Relaxed structures from a DFT study of the reaction O-H* + Ni(acac)2 → O-Ni(acac)* + Hacac (first ligand exchange) on α-cristobalite SiO2(101) with 4.9 single silanols per nm²

They can include metastable forms and reference structures, such as a clean host or a free molecule. Learned potentials proposed many of the starting structures, and made any amorphous part.

A slab (C5H22NiO66Si32), relaxed in r2SCAN+rVV10 with the first 40 atoms held:
126
Lattice="12.8567 0 0 -2.0524 12.6918 0 0 0 27.5" pbc="T T F"
H 7.08 2.814 6
H 3.353 5.987 6
H -0.375 9.16 6
H 8.755 12.333 6
H 1.73 0.184 6.474
H 10.859 3.357 6.474
H 7.132 6.53 6.474
H 3.405 9.703 6.474
O 5.86 1.102 7.332
O 2.133 4.275 7.332
O 11.262 7.448 7.332
O 7.535 10.621 7.332
Si 6.589 2.542 7.355
Si 2.862 5.715 7.355
Si -0.866 8.888 7.355
Si 8.264 12.061 7.355
Si 2.254 0.294 7.843
O 9.266 0.518 7.774
Si 11.383 3.467 7.843
O 5.539 3.691 7.774
Si 7.656 6.64 7.843
O 1.812 6.864 7.774
Si 3.929 9.813 7.843
O 10.942 10.037 7.774
O 0 2.816 7.898
O 9.129 5.989 7.898
O 5.402 9.162 7.898
O 1.675 12.335 7.898
Si 5.232 0.017 8.345
O 2.383 1.84 8.29
Si 1.505 3.19 8.345
O 11.512 5.013 8.29
Si 10.634 6.363 8.345
O 7.785 8.186 8.29
Si 6.907 9.536 8.345
O 4.058 11.358 8.29
O 7.806 2.577 8.414
O 4.078 5.75 8.414
O 0.351 8.923 8.414
O 9.48 12.096 8.414
Si 9.108 1.719 8.852
O 10.407 2.678 8.864
Si 5.379 4.894 8.854
O 6.681 5.849 8.863
Si 1.65 8.066 8.857
O 2.954 9.019 8.862
Si 10.775 11.237 8.851
O -0.775 12.189 8.865
O 5.225 0.614 9.849
O 1.526 3.849 9.813
O 10.656 7.007 9.823
O 6.956 10.18 9.817
O 10.523 10.663 10.337
O 8.939 1.149 10.355
O 5.206 4.335 10.364
O 1.463 7.507 10.363
O 0.101 2.169 11.234
O 9.168 5.374 11.241
O 5.437 8.56 11.218
Si 6.256 9.958 11.243
Si 4.597 0.422 11.328
Si 0.853 3.602 11.251
Si 9.974 6.78 11.259
O 1.723 11.729 11.403
O 5.265 11.195 11.534
O 3.629 1.68 11.648
O -0.186 4.797 11.577
O 8.963 7.993 11.587
Si 9.418 1.383 11.885
Si 5.662 4.579 11.9
Si 1.913 7.729 11.906
Si 11.046 10.854 11.857
O -0.357 10.19 12.001
O 10.889 0.787 12.157
O 9.512 2.956 12.24
O 7.124 3.961 12.197
O 3.392 7.125 12.16
O -1.664 12.42 12.232
O 5.782 6.152 12.25
O 2.016 9.282 12.315
O 5.794 0.442 12.424
Si 12.45 1.122 12.373
O 2.017 3.659 12.368
Si 8.682 4.329 12.385
O 11.127 6.782 12.396
Si 4.935 7.522 12.365
O 7.396 9.961 12.391
Si 1.132 10.642 12.469
Si -0.405 5.915 12.731
Si 8.724 9.108 12.739
Si 5.074 12.268 12.733
O 8.365 0.614 12.84
Si 3.337 2.814 12.766
O 0.866 6.905 12.833
O 9.991 10.104 12.838
O 4.602 3.826 12.862
O -0.142 1.798 13.834
O 5.182 8.229 13.821
O 8.943 4.994 13.854
O 1.105 11.194 13.964
H 0.777 1.768 14.141
H 9.868 4.983 14.143
O -0.759 5.172 14.142
H 6.1 8.209 14.129
H 4.985 10.507 14.105
O 4.921 11.47 14.141
O 2.948 2.159 14.197
O 8.367 8.368 14.151
H -0.378 4.298 14.284
H 8.747 7.495 14.297
H 3.538 1.471 14.559
H 6.317 2.467 14.698
O 4.743 0.421 15.294
Ni 2.283 11.376 15.283
C 5.944 2.385 15.723
H 5.021 2.966 15.767
C 5.668 0.948 16.028
H 6.678 2.803 16.407
O 3.275 10.878 16.668
C 6.378 0.266 17.004
C 4.125 11.604 17.282
H 7.132 0.803 17.559
H 5.578 10.167 17.837
C 4.931 10.9 18.326
H 5.545 11.592 18.896
H 4.269 10.351 18.996

A slab (C5H22NiO66Si32, net moment 2 μB), relaxed in r2SCAN+rVV10 with the first 40 atoms held:
126
Lattice="12.8567 0 0 -2.0524 12.6918 0 0 0 27.5" pbc="T T F"
H 7.08 2.814 6
H 3.353 5.987 6
H -0.375 9.16 6
H 8.755 12.333 6
H 1.73 0.184 6.474
H 10.859 3.357 6.474
H 7.132 6.53 6.474
H 3.405 9.703 6.474
O 5.86 1.102 7.332
O 2.133 4.275 7.332
O 11.262 7.448 7.332
O 7.535 10.621 7.332
Si 6.589 2.542 7.355
Si 2.862 5.715 7.355
Si -0.866 8.888 7.355
Si 8.264 12.061 7.355
Si 2.254 0.294 7.843
O 9.266 0.518 7.774
Si 11.383 3.467 7.843
O 5.539 3.691 7.774
Si 7.656 6.64 7.843
O 1.812 6.864 7.774
Si 3.929 9.813 7.843
O 10.942 10.037 7.774
O 0 2.816 7.898
O 9.129 5.989 7.898
O 5.402 9.162 7.898
O 1.675 12.335 7.898
Si 5.232 0.017 8.345
O 2.383 1.84 8.29
Si 1.505 3.19 8.345
O 11.512 5.013 8.29
Si 10.634 6.363 8.345
O 7.785 8.186 8.29
Si 6.907 9.536 8.345
O 4.058 11.358 8.29
O 7.806 2.577 8.414
O 4.078 5.75 8.414
O 0.351 8.923 8.414
O 9.48 12.096 8.414
Si 9.107 1.719 8.853
O 10.407 2.677 8.865
Si 5.379 4.895 8.853
O 6.681 5.85 8.863
Si 1.65 8.064 8.853
O 2.953 9.019 8.862
Si 10.779 11.237 8.854
O -0.777 12.195 8.863
O 5.212 0.649 9.832
O 1.519 3.839 9.819
O 10.647 7.006 9.824
O 6.949 10.187 9.817
O 1.463 7.471 10.343
O 10.577 10.657 10.347
O 8.929 1.147 10.358
O 5.209 4.339 10.361
O 0.052 2.198 11.249
O 5.431 8.56 11.209
Si 6.249 9.955 11.241
Si 4.538 0.454 11.288
Si 0.836 3.616 11.257
O 9.171 5.375 11.259
Si 9.968 6.787 11.264
O 1.685 11.75 11.329
O 5.245 11.185 11.544
O 3.583 1.71 11.628
O -0.185 4.83 11.57
O 8.955 8.002 11.587
Si 9.401 1.376 11.893
Si 5.658 4.587 11.898
Si 1.918 7.728 11.878
Si 11.065 10.872 11.88
O -0.34 10.236 12.124
O 10.866 0.779 12.177
O 7.117 3.967 12.202
O 3.392 7.116 12.151
O 2.041 9.293 12.207
O -1.673 12.446 12.227
O 9.487 2.944 12.256
O 5.788 6.16 12.25
O 5.75 0.48 12.376
Si 12.427 1.137 12.385
O 1.985 3.658 12.391
Si 8.674 4.329 12.398
O 11.122 6.805 12.399
Si 4.931 7.524 12.36
O 7.382 9.969 12.395
Si 1.195 10.663 12.459
Si -0.403 5.944 12.729
Si 8.721 9.121 12.738
Si 5.011 12.305 12.678
O 8.34 0.585 12.84
Si 3.322 2.831 12.777
O 4.587 3.844 12.85
O 0.865 6.939 12.827
O 9.981 10.124 12.831
O 5.179 8.246 13.809
O -0.167 1.796 13.851
O 8.935 4.987 13.868
O 1.427 11.219 13.922
O -0.754 5.204 14.142
H 6.085 8.178 14.143
O 4.682 11.501 14.095
H 0.744 1.744 14.175
O 2.989 2.179 14.215
H 9.858 4.974 14.162
O 8.365 8.393 14.154
H 5.032 10.601 14.171
H -0.329 4.357 14.315
H 8.777 7.541 14.329
H 3.706 1.669 14.654
H 6.441 3.049 15.032
Ni 2.82 11.613 15.047
O 5.006 0.821 15.347
C 6.02 2.833 16.018
H 5.044 3.322 16.052
C 5.852 1.353 16.156
O 3.695 11.145 16.676
H 6.67 3.25 16.783
C 6.585 0.638 17.101
C 4.418 11.95 17.342
H 7.264 1.199 17.727
H 5.869 10.58 18.069
C 5.189 11.334 18.472
H 5.758 12.068 19.038
H 4.496 10.815 19.136

A slab (C5H22NiO66Si32), relaxed in r2SCAN+rVV10 with the first 40 atoms held:
126
Lattice="12.8567 0 0 -2.0524 12.6918 0 0 0 27.5" pbc="T T F"
H 7.08 2.814 6
H 3.353 5.987 6
H -0.375 9.16 6
H 8.755 12.333 6
H 1.73 0.184 6.474
H 10.859 3.357 6.474
H 7.132 6.53 6.474
H 3.405 9.703 6.474
O 5.86 1.102 7.332
O 2.133 4.275 7.332
O 11.262 7.448 7.332
O 7.535 10.621 7.332
Si 6.589 2.542 7.355
Si 2.862 5.715 7.355
Si -0.866 8.888 7.355
Si 8.264 12.061 7.355
Si 2.254 0.295 7.843
O 9.267 0.518 7.773
Si 11.383 3.467 7.843
O 5.539 3.691 7.773
Si 7.656 6.64 7.843
O 1.812 6.864 7.773
Si 3.929 9.813 7.843
O 10.941 10.037 7.773
O 0 2.816 7.898
O 9.129 5.989 7.898
O 5.402 9.162 7.898
O 1.675 12.335 7.898
Si 5.232 0.017 8.345
O 2.383 1.84 8.29
Si 1.505 3.19 8.345
O 11.512 5.013 8.29
Si 10.634 6.363 8.345
O 7.785 8.186 8.29
Si 6.907 9.536 8.345
O 4.058 11.358 8.29
O 7.806 2.577 8.414
O 4.078 5.75 8.414
O 0.351 8.923 8.414
O 9.481 12.096 8.414
Si 9.108 1.72 8.852
O 10.407 2.678 8.864
Si 5.379 4.894 8.854
O 6.681 5.848 8.863
Si 1.65 8.066 8.857
O 2.954 9.019 8.862
Si 10.775 11.237 8.851
O -0.775 12.189 8.865
O 5.224 0.613 9.849
O 1.526 3.847 9.814
O 10.659 7.005 9.823
O 6.959 10.18 9.817
O 10.525 10.662 10.337
O 8.936 1.152 10.356
O 5.205 4.336 10.363
O 1.461 7.507 10.362
O 0.107 2.159 11.232
O 9.179 5.36 11.238
O 5.447 8.548 11.213
Si 6.261 9.949 11.242
Si 4.6 0.416 11.329
Si 0.856 3.594 11.252
Si 9.978 6.77 11.259
O 1.731 11.72 11.403
O 5.265 11.182 11.536
O -0.186 4.786 11.581
O 8.962 7.979 11.588
O 3.631 1.67 11.655
Si 9.418 1.376 11.887
Si 5.664 4.576 11.899
Si 1.914 7.723 11.905
Si 11.048 10.847 11.858
O -0.354 10.186 12
O 10.89 0.781 12.149
O 7.127 3.957 12.19
O 3.394 7.119 12.15
O -1.664 12.412 12.239
O 9.51 2.946 12.256
O 5.785 6.147 12.258
O 2.018 9.274 12.321
O 5.801 0.435 12.421
Si 12.45 1.115 12.372
O 2.019 3.651 12.37
Si 8.683 4.323 12.384
O 11.131 6.775 12.395
Si 4.936 7.517 12.361
O 7.401 9.951 12.39
Si 1.136 10.637 12.47
Si -0.402 5.907 12.733
Si 8.727 9.095 12.74
Si 5.076 12.256 12.734
O 8.37 0.599 12.84
Si 3.34 2.809 12.769
O 0.871 6.896 12.832
O 9.995 10.091 12.835
O 4.605 3.821 12.861
O -0.149 1.794 13.832
O 5.172 8.233 13.815
O 8.938 4.999 13.85
O 1.106 11.193 13.964
H 0.768 1.759 14.147
H 9.861 4.985 14.146
O -0.755 5.168 14.146
H 6.088 8.217 14.129
H 4.958 10.494 14.101
O 4.924 11.458 14.142
O 2.956 2.16 14.204
O 8.374 8.356 14.151
H -0.378 4.292 14.286
H 8.731 7.469 14.28
H 3.552 1.476 14.565
H 6.408 2.396 14.626
O 4.765 0.426 15.28
Ni 2.267 11.39 15.296
C 6.03 2.36 15.652
H 5.127 2.973 15.673
C 5.706 0.943 15.999
H 6.776 2.775 16.323
O 3.229 10.902 16.705
C 6.391 0.266 16.996
C 4.093 11.62 17.312
H 7.163 0.793 17.537
H 5.336 10.044 17.998
C 4.844 10.929 18.404
H 5.585 11.582 18.858
H 4.143 10.586 19.167

A slab (C5H22NiO66Si32, net moment 2 μB), relaxed in r2SCAN+rVV10 with the first 40 atoms held:
126
Lattice="12.8567 0 0 -2.0524 12.6918 0 0 0 27.5" pbc="T T F"
H 7.08 2.814 6
H 3.353 5.987 6
H -0.375 9.16 6
H 8.755 12.333 6
H 1.73 0.184 6.474
H 10.859 3.357 6.474
H 7.132 6.53 6.474
H 3.405 9.703 6.474
O 5.86 1.102 7.332
O 2.133 4.275 7.332
O 11.262 7.448 7.332
O 7.535 10.621 7.332
Si 6.589 2.542 7.355
Si 2.862 5.715 7.355
Si -0.866 8.888 7.355
Si 8.264 12.061 7.355
Si 2.254 0.295 7.843
O 9.267 0.518 7.773
Si 11.383 3.467 7.843
O 5.539 3.691 7.773
Si 7.656 6.64 7.843
O 1.812 6.864 7.773
Si 3.929 9.813 7.843
O 10.941 10.037 7.773
O 0 2.816 7.898
O 9.129 5.989 7.898
O 5.402 9.162 7.898
O 1.675 12.335 7.898
Si 5.232 0.017 8.345
O 2.383 1.84 8.29
Si 1.505 3.19 8.345
O 11.512 5.013 8.29
Si 10.634 6.363 8.345
O 7.785 8.186 8.29
Si 6.907 9.536 8.345
O 4.058 11.358 8.29
O 7.806 2.577 8.414
O 4.078 5.75 8.414
O 0.351 8.923 8.414
O 9.481 12.096 8.414
Si 9.107 1.719 8.853
O 10.406 2.677 8.865
Si 5.379 4.894 8.852
O 6.681 5.85 8.862
Si 1.65 8.064 8.853
O 2.953 9.02 8.862
Si 10.78 11.236 8.854
O -0.777 12.194 8.863
O 5.212 0.649 9.832
O 1.519 3.84 9.818
O 10.647 7.006 9.824
O 6.947 10.186 9.818
O 1.463 7.47 10.342
O 10.576 10.657 10.347
O 8.93 1.147 10.357
O 5.209 4.337 10.36
O 0.055 2.196 11.248
O 5.431 8.559 11.212
Si 6.249 9.954 11.243
Si 4.539 0.453 11.288
Si 0.837 3.616 11.257
O 9.17 5.375 11.258
Si 9.968 6.786 11.264
O 1.687 11.748 11.329
O 5.245 11.184 11.547
O 3.582 1.708 11.629
O -0.186 4.828 11.571
O 8.956 8.002 11.588
Si 9.403 1.376 11.891
Si 5.658 4.584 11.897
Si 1.919 7.726 11.878
Si 11.066 10.872 11.879
O -0.339 10.234 12.121
O 10.868 0.778 12.175
O 7.118 3.964 12.199
O 5.788 6.157 12.248
O 3.392 7.114 12.151
O 2.042 9.291 12.206
O -1.672 12.445 12.227
O 9.49 2.944 12.253
O 5.75 0.479 12.377
Si 12.429 1.136 12.384
O 1.987 3.66 12.389
Si 8.674 4.328 12.397
O 11.122 6.804 12.399
Si 4.932 7.52 12.361
O 7.383 9.969 12.396
Si 1.196 10.66 12.457
Si -0.404 5.943 12.729
Si 8.722 9.121 12.738
Si 5.013 12.307 12.678
O 8.341 0.587 12.838
Si 3.322 2.83 12.777
O 0.865 6.938 12.826
O 9.982 10.124 12.831
O 4.589 3.841 12.85
O 5.18 8.238 13.812
O -0.166 1.796 13.851
O 8.934 4.985 13.867
O 1.426 11.218 13.92
O -0.753 5.204 14.142
H 6.086 8.17 14.145
O 4.686 11.508 14.099
H 0.746 1.745 14.173
O 2.983 2.178 14.214
H 9.857 4.971 14.162
O 8.366 8.393 14.155
H 5.051 10.614 14.184
H -0.33 4.355 14.314
H 8.782 7.543 14.332
H 3.695 1.659 14.654
Ni 2.822 11.601 15.046
H 6.33 3.087 15.114
O 4.976 0.807 15.368
C 5.921 2.832 16.095
H 4.93 3.289 16.146
C 5.795 1.345 16.199
O 3.697 11.128 16.673
H 6.559 3.249 16.87
C 6.529 0.633 17.144
C 4.392 11.938 17.362
H 7.184 1.199 17.791
H 5.767 10.507 18.123
C 5.152 11.325 18.501
H 5.779 12.046 19.019
H 4.443 10.889 19.207
